Relaxed structures from a DFT study of cyclo[CH(CH3)CH2CH2CH2CH2] adsorbed on Si-terminated PtSi(011) (axes b < a < c)

They can include metastable forms and reference structures, such as a clean host or a free molecule. Learned potentials proposed many of the starting structures, and made any amorphous part.

A slab (C6H12Pt48Si48), relaxed in rev-vdW-DF2 with the first 48 atoms held:
114
Lattice="13.2958 0 0 -5.9615 11.8844 0 0 0 25" pbc="T T F"
Si 6.135 1.099 6
Si 12.101 1.52 6
Si 1.321 4.07 6
Si 7.286 4.491 6
Si -3.494 7.041 6
Si 2.472 7.462 6
Si 4.988 10.012 6
Si -2.342 10.433 6
Pt 3.877 0.831 6.859
Pt 8.06 2.352 6.859
Pt -0.938 3.802 6.859
Pt 3.245 5.323 6.859
Pt 7.544 6.773 6.859
Pt -1.569 8.294 6.859
Pt 2.729 9.744 6.859
Pt 6.912 11.265 6.859
Pt 10.164 0.376 7.21
Pt 1.167 1.826 7.21
Pt 5.35 3.347 7.21
Pt 9.648 4.797 7.21
Pt 0.535 6.318 7.21
Pt 4.834 7.768 7.21
Pt -4.279 9.289 7.21
Pt 0.019 10.739 7.21
Si 7.906 0.108 8.069
Si 10.422 2.658 8.069
Si 3.091 3.079 8.069
Si 5.607 5.629 8.069
Si -1.723 6.051 8.069
Si 0.793 8.601 8.069
Si 6.758 9.022 8.069
Si -4.021 11.572 8.069
Si 4.608 0.151 9.099
Si 7.124 2.701 9.099
Si -0.206 3.122 9.099
Si 2.31 5.672 9.099
Si 8.275 6.093 9.099
Si -2.505 8.643 9.099
Si 3.461 9.065 9.099
Si 5.977 11.615 9.099
Pt 0.567 0.984 9.958
Pt 4.866 2.433 9.958
Pt 9.049 3.955 9.958
Pt 0.051 5.405 9.958
Pt 4.234 6.926 9.958
Pt 8.533 8.376 9.958
Pt -0.58 9.897 9.958
Pt 3.719 11.347 9.958
Pt 6.953 0.473 10.266
Pt 11.175 1.971 10.265
Pt 2.139 3.445 10.267
Pt 6.36 4.941 10.265
Pt -2.675 6.416 10.264
Pt 1.547 7.913 10.267
Pt 5.806 9.387 10.266
Pt -3.267 10.884 10.266
Si 2.845 1.302 11.121
Si 8.943 1.641 11.12
Si -1.968 4.273 11.118
Si 4.13 4.612 11.123
Si 6.511 7.243 11.118
Si -0.685 7.584 11.12
Si 1.696 10.215 11.122
Si 7.796 10.555 11.118
Si -0.432 1.228 12.287
Si 5.534 1.647 12.29
Si 8.043 4.198 12.288
Si 0.724 4.616 12.287
Si 3.23 7.169 12.29
Si 9.202 7.587 12.286
Si -1.583 10.14 12.289
Si 4.383 10.559 12.288
Pt 10.537 0.984 13.045
Pt 10.029 5.398 13.041
Pt 5.21 8.373 13.046
Pt -3.909 9.899 13.045
Pt 1.548 2.429 13.051
Pt 5.72 3.956 13.05
Pt 0.905 6.927 13.05
Pt 0.396 11.342 13.051
Pt 3.578 0.429 13.2
Pt 7.834 1.902 13.2
Pt -1.233 3.399 13.198
Pt 3.023 4.876 13.202
Pt 7.242 6.371 13.197
Pt -1.795 7.845 13.199
Pt 2.427 9.343 13.201
Pt 6.686 10.821 13.196
Si 9.781 3.135 14.148
Si 7.476 8.668 14.144
Si 1.296 0.172 14.168
Si 3.818 2.721 14.168
Si -0.998 5.689 14.159
Si 4.962 6.116 14.174
Si 0.145 9.085 14.169
Si 2.666 11.634 14.168
H 8.481 5.617 15.767
H -3.625 7.899 16.126
H 7.538 3.539 16.796
H 10.322 4.426 16.751
H 6.345 4.856 16.827
H -1.833 6.529 16.831
C 8.417 5.533 16.873
H 7.384 7.485 16.917
C 7.324 4.534 17.22
C -3.717 7.609 17.189
C 9.818 5.161 17.401
C 8.213 6.952 17.415
C -2.696 6.496 17.517
H -3.563 8.523 17.783
H 7.231 4.422 18.313
H 9.716 4.685 18.391
H -2.29 6.621 18.532
H 7.975 6.908 18.494

A slab (C6H12Pt48Si48), relaxed in rev-vdW-DF2 with the first 48 atoms held:
114
Lattice="13.2958 0 0 -5.9615 11.8844 0 0 0 25" pbc="T T F"
Si 6.135 1.099 6
Si 12.101 1.52 6
Si 1.321 4.07 6
Si 7.286 4.491 6
Si -3.494 7.041 6
Si 2.472 7.462 6
Si 4.988 10.012 6
Si -2.342 10.433 6
Pt 3.877 0.831 6.859
Pt 8.06 2.352 6.859
Pt -0.938 3.802 6.859
Pt 3.245 5.323 6.859
Pt 7.544 6.773 6.859
Pt -1.569 8.294 6.859
Pt 2.729 9.744 6.859
Pt 6.912 11.265 6.859
Pt 10.164 0.376 7.21
Pt 1.167 1.826 7.21
Pt 5.35 3.347 7.21
Pt 9.648 4.797 7.21
Pt 0.535 6.318 7.21
Pt 4.834 7.768 7.21
Pt -4.279 9.289 7.21
Pt 0.019 10.739 7.21
Si 7.906 0.108 8.069
Si 10.422 2.658 8.069
Si 3.091 3.079 8.069
Si 5.607 5.629 8.069
Si -1.723 6.051 8.069
Si 0.793 8.601 8.069
Si 6.758 9.022 8.069
Si -4.021 11.572 8.069
Si 4.608 0.151 9.099
Si 7.124 2.701 9.099
Si -0.206 3.122 9.099
Si 2.31 5.672 9.099
Si 8.275 6.093 9.099
Si -2.505 8.643 9.099
Si 3.461 9.065 9.099
Si 5.977 11.615 9.099
Pt 0.567 0.984 9.958
Pt 4.866 2.433 9.958
Pt 9.049 3.955 9.958
Pt 0.051 5.405 9.958
Pt 4.234 6.926 9.958
Pt 8.533 8.376 9.958
Pt -0.58 9.897 9.958
Pt 3.719 11.347 9.958
Pt 6.953 0.474 10.266
Pt 11.175 1.971 10.267
Pt 2.138 3.445 10.267
Pt 6.361 4.942 10.267
Pt -2.676 6.415 10.266
Pt 1.547 7.912 10.266
Pt 5.806 9.387 10.266
Pt -3.268 10.885 10.264
Si 2.844 1.303 11.118
Si 8.944 1.641 11.122
Si -1.97 4.274 11.122
Si 4.13 4.611 11.121
Si 6.512 7.244 11.122
Si -0.685 7.583 11.117
Si 1.699 10.215 11.118
Si 7.795 10.556 11.118
Si -0.436 1.228 12.289
Si 5.534 1.646 12.288
Si 8.047 4.199 12.29
Si 0.72 4.616 12.29
Si 3.235 7.168 12.288
Si 9.2 7.587 12.289
Si -1.584 10.141 12.286
Si 4.388 10.561 12.288
Pt 10.533 0.986 13.049
Pt 5.721 3.955 13.048
Pt 0.909 6.926 13.045
Pt 5.215 8.372 13.049
Pt -3.911 9.899 13.036
Pt 0.4 11.343 13.047
Pt 1.546 2.429 13.05
Pt 10.028 5.4 13.051
Pt 3.576 0.429 13.195
Pt 7.835 1.903 13.201
Pt -1.236 3.401 13.2
Pt 3.022 4.875 13.2
Pt 7.246 6.371 13.201
Pt -1.794 7.844 13.195
Pt 2.436 9.342 13.195
Pt 6.687 10.818 13.198
Si 0.157 9.082 14.143
Si 1.292 0.172 14.164
Si 3.816 2.72 14.161
Si 9.777 3.145 14.165
Si -0.997 5.691 14.171
Si 4.965 6.115 14.166
Si 7.482 8.665 14.166
Si 2.667 11.634 14.17
H -1.899 10.643 15.839
H -2.924 8.188 15.906
H -4.188 10.152 16.589
H -0.785 7.795 16.776
H 3.02 0.783 16.895
C -2.067 10.67 16.936
C -2.887 8.406 16.99
H 4.78 0.767 17.146
C -3.334 9.854 17.223
H 0.027 10.017 17.17
C 3.844 0.238 17.385
H -3.534 7.665 17.483
C -1.419 8.355 17.484
C -0.966 9.833 17.612
H -3.639 10.007 18.274
H -1.339 7.834 18.449
H 3.686 0.303 18.474
H -0.9 10.122 18.675

A slab (C6H12Pt48Si48), relaxed in rev-vdW-DF2 with the first 48 atoms held:
114
Lattice="13.2958 0 0 -5.9615 11.8844 0 0 0 25" pbc="T T F"
Si 6.135 1.099 6
Si 12.101 1.52 6
Si 1.321 4.07 6
Si 7.286 4.491 6
Si -3.494 7.041 6
Si 2.472 7.462 6
Si 4.988 10.012 6
Si -2.342 10.433 6
Pt 3.877 0.831 6.859
Pt 8.06 2.352 6.859
Pt -0.938 3.802 6.859
Pt 3.245 5.323 6.859
Pt 7.544 6.773 6.859
Pt -1.569 8.294 6.859
Pt 2.729 9.744 6.859
Pt 6.912 11.265 6.859
Pt 10.164 0.376 7.21
Pt 1.167 1.826 7.21
Pt 5.35 3.347 7.21
Pt 9.648 4.797 7.21
Pt 0.535 6.318 7.21
Pt 4.834 7.768 7.21
Pt -4.279 9.289 7.21
Pt 0.019 10.739 7.21
Si 7.906 0.108 8.069
Si 10.422 2.658 8.069
Si 3.091 3.079 8.069
Si 5.607 5.629 8.069
Si -1.723 6.051 8.069
Si 0.793 8.601 8.069
Si 6.758 9.022 8.069
Si -4.021 11.572 8.069
Si 4.608 0.151 9.099
Si 7.124 2.701 9.099
Si -0.206 3.122 9.099
Si 2.31 5.672 9.099
Si 8.275 6.093 9.099
Si -2.505 8.643 9.099
Si 3.461 9.065 9.099
Si 5.977 11.615 9.099
Pt 0.567 0.984 9.958
Pt 4.866 2.433 9.958
Pt 9.049 3.955 9.958
Pt 0.051 5.405 9.958
Pt 4.234 6.926 9.958
Pt 8.533 8.376 9.958
Pt -0.58 9.897 9.958
Pt 3.719 11.347 9.958
Pt 6.952 0.474 10.267
Pt 11.174 1.97 10.266
Pt 2.139 3.445 10.266
Pt 6.36 4.942 10.265
Pt -2.676 6.416 10.265
Pt 1.546 7.913 10.267
Pt 5.805 9.387 10.267
Pt -3.268 10.884 10.267
Si 2.845 1.302 11.122
Si 8.942 1.641 11.121
Si -1.968 4.273 11.117
Si 4.128 4.613 11.118
Si 6.513 7.245 11.118
Si -0.686 7.583 11.122
Si 1.696 10.216 11.122
Si 7.797 10.553 11.121
Si -0.433 1.226 12.287
Si 5.533 1.647 12.291
Si 8.043 4.199 12.286
Si 0.719 4.619 12.288
Si 3.227 7.173 12.285
Si 9.2 7.589 12.29
Si -1.583 10.142 12.289
Si 4.385 10.56 12.289
Pt 10.537 0.984 13.045
Pt 5.717 3.957 13.041
Pt 10.03 5.4 13.042
Pt 0.903 6.929 13.049
Pt 5.211 8.373 13.049
Pt -3.909 9.898 13.048
Pt 1.546 2.43 13.051
Pt 0.397 11.345 13.052
Pt 3.578 0.43 13.201
Pt 7.836 1.903 13.204
Pt -1.232 3.4 13.196
Pt 3.018 4.875 13.197
Pt 7.243 6.372 13.196
Pt -1.795 7.846 13.201
Pt 2.429 9.345 13.201
Pt 6.688 10.817 13.2
Si 9.784 3.14 14.141
Si 4.953 6.119 14.147
Si 1.296 0.172 14.164
Si 3.813 2.723 14.171
Si -1.001 5.692 14.172
Si 7.481 8.666 14.17
Si 0.146 9.087 14.165
Si 2.667 11.635 14.172
H 7.939 5.323 15.773
H 6.746 2.981 16.153
H 5.036 4.503 16.639
H 10.11 6.017 16.806
H 6.174 6.604 16.843
H 8.954 7.367 16.796
H 9.011 3.422 16.92
C 8.022 5.398 16.88
C 6.817 3.337 17.196
C 9.147 6.364 17.214
C 8.195 3.972 17.419
C 5.804 4.49 17.43
C 6.642 5.794 17.429
H 6.631 2.468 17.844
H 9.259 6.471 18.305
H 5.266 4.367 18.381
H 8.44 4.016 18.496
H 6.762 6.177 18.457

A slab (C6H12Pt48Si48), relaxed in rev-vdW-DF2 with the first 48 atoms held:
114
Lattice="13.2958 0 0 -5.9615 11.8844 0 0 0 25" pbc="T T F"
Si 6.135 1.099 6
Si 12.101 1.52 6
Si 1.321 4.07 6
Si 7.286 4.491 6
Si -3.494 7.041 6
Si 2.472 7.462 6
Si 4.988 10.012 6
Si -2.342 10.433 6
Pt 3.877 0.831 6.859
Pt 8.06 2.352 6.859
Pt -0.938 3.802 6.859
Pt 3.245 5.323 6.859
Pt 7.544 6.773 6.859
Pt -1.569 8.294 6.859
Pt 2.729 9.744 6.859
Pt 6.912 11.265 6.859
Pt 10.164 0.376 7.21
Pt 1.167 1.826 7.21
Pt 5.35 3.347 7.21
Pt 9.648 4.797 7.21
Pt 0.535 6.318 7.21
Pt 4.834 7.768 7.21
Pt -4.279 9.289 7.21
Pt 0.019 10.739 7.21
Si 7.906 0.108 8.069
Si 10.422 2.658 8.069
Si 3.091 3.079 8.069
Si 5.607 5.629 8.069
Si -1.723 6.051 8.069
Si 0.793 8.601 8.069
Si 6.758 9.022 8.069
Si -4.021 11.572 8.069
Si 4.608 0.151 9.099
Si 7.124 2.701 9.099
Si -0.206 3.122 9.099
Si 2.31 5.672 9.099
Si 8.275 6.093 9.099
Si -2.505 8.643 9.099
Si 3.461 9.065 9.099
Si 5.977 11.615 9.099
Pt 0.567 0.984 9.958
Pt 4.866 2.433 9.958
Pt 9.049 3.955 9.958
Pt 0.051 5.405 9.958
Pt 4.234 6.926 9.958
Pt 8.533 8.376 9.958
Pt -0.58 9.897 9.958
Pt 3.719 11.347 9.958
Pt 6.954 0.473 10.267
Pt 11.176 1.97 10.267
Pt 2.139 3.445 10.265
Pt 6.361 4.941 10.267
Pt -2.676 6.415 10.265
Pt 1.547 7.913 10.264
Pt 5.806 9.387 10.267
Pt -3.268 10.884 10.266
Si 2.846 1.301 11.118
Si 8.945 1.641 11.122
Si -1.97 4.272 11.12
Si 4.129 4.614 11.119
Si 6.511 7.244 11.122
Si -0.687 7.586 11.117
Si 1.698 10.215 11.121
Si 7.796 10.555 11.122
Si -0.436 1.228 12.291
Si 5.538 1.645 12.286
Si 8.046 4.198 12.289
Si 0.721 4.615 12.285
Si 3.232 7.17 12.29
Si 9.197 7.592 12.287
Si -1.582 10.143 12.288
Si 4.386 10.561 12.289
Pt 1.547 2.428 13.041
Pt 5.721 3.956 13.05
Pt 10.023 5.404 13.044
Pt 0.903 6.93 13.041
Pt 5.212 8.372 13.048
Pt 0.4 11.342 13.049
Pt 10.535 0.985 13.052
Pt -3.91 9.9 13.051
Pt 3.578 0.427 13.198
Pt 7.838 1.905 13.201
Pt -1.239 3.401 13.203
Pt 3.021 4.875 13.196
Pt 7.243 6.372 13.201
Pt -1.797 7.853 13.195
Pt 2.429 9.342 13.201
Pt 6.688 10.819 13.201
Si 3.822 2.715 14.148
Si -1.008 5.699 14.136
Si 1.297 0.172 14.171
Si 9.777 3.145 14.173
Si 4.964 6.116 14.171
Si 7.48 8.664 14.165
Si 0.148 9.086 14.171
Si 2.669 11.633 14.165
H 1.709 5.038 15.753
H 0.166 2.914 16.119
H 2.294 2.077 16.62
H 3.647 4.047 16.829
H 3.062 6.871 16.78
H 1.335 7.286 16.79
H -0.478 5.129 16.893
C 1.733 5.145 16.86
C 0.444 3.135 17.166
C 2.082 6.586 17.197
C 1.929 2.756 17.408
C 2.711 4.095 17.412
C 0.383 4.65 17.393
H -0.251 2.572 17.806
H 2.125 6.732 18.289
H 2.058 2.221 18.36
H 2.994 4.375 18.441
H 0.307 4.885 18.471
